Relaxed structures from a DFT study of these cases:
- solid Ni(C5H5)2; molecular crystal, 2 formula units per primitive cell, an ordered model of a disordered crystal
- gaseous Ni(C5H5)2; 2 formula units per primitive cell, an ordered model of a disordered crystal

They can include metastable forms, forms that only their symmetry keeps from distorting, and reference structures, such as a clean host or a free molecule. Many lattices were held, and may come from another functional.

The crystal (Ni(C5H5)2, net moment 4 μB), relaxed in rev-vdW-DF2 with the lattice free:
{"group": "P2_1/c", "cell": {"a": 5.651, "b": 8.135, "c": 10.057, "beta": 122.42}, "sites": [["C", "4e", 0.0657, 0.5604, 0.8191], ["C", "4e", 0.1748, 0.6778, 0.944], ["C", "4e", 0.2309, 0.5681, 0.7507], ["C", "4e", 0.4086, 0.7421, 0.4532], ["C", "4e", 0.4428, 0.69, 0.8334], ["H", "4e", 0.098, 0.7001, 0.0212], ["H", "4e", 0.1083, 0.5236, 0.2158], ["H", "4e", 0.2028, 0.0079, 0.1541], ["H", "4e", 0.3967, 0.2238, 0.6902], ["H", "4e", 0.4583, 0.1487, 0.9615], ["Ni", "2d", 0.5, 0, 0.5]]}

A free molecule (10 C, 10 H and 1 Ni atoms, net moment 2 μB), relaxed in rev-vdW-DF2:
21
pbc="F F F"
H 1.453 1.557 1.992
H 2.075 1.955 -0.611
H -1.243 1.455 2.2
H -0.235 2.098 -2.011
H -2.286 1.789 -0.273
H -2.075 -1.955 0.611
H 0.235 -2.098 2.011
H -1.453 -1.557 -1.992
H 2.286 -1.789 0.273
H 1.243 -1.455 -2.2
C 0.744 1.671 1.175
C 1.072 1.881 -0.198
C -0.678 1.617 1.285
C -0.147 1.957 -0.937
C -1.229 1.794 -0.02
C -1.072 -1.881 0.198
C 0.147 -1.957 0.937
C -0.744 -1.671 -1.175
C 1.229 -1.794 0.02
C 0.678 -1.617 -1.285
Ni 0 0 0
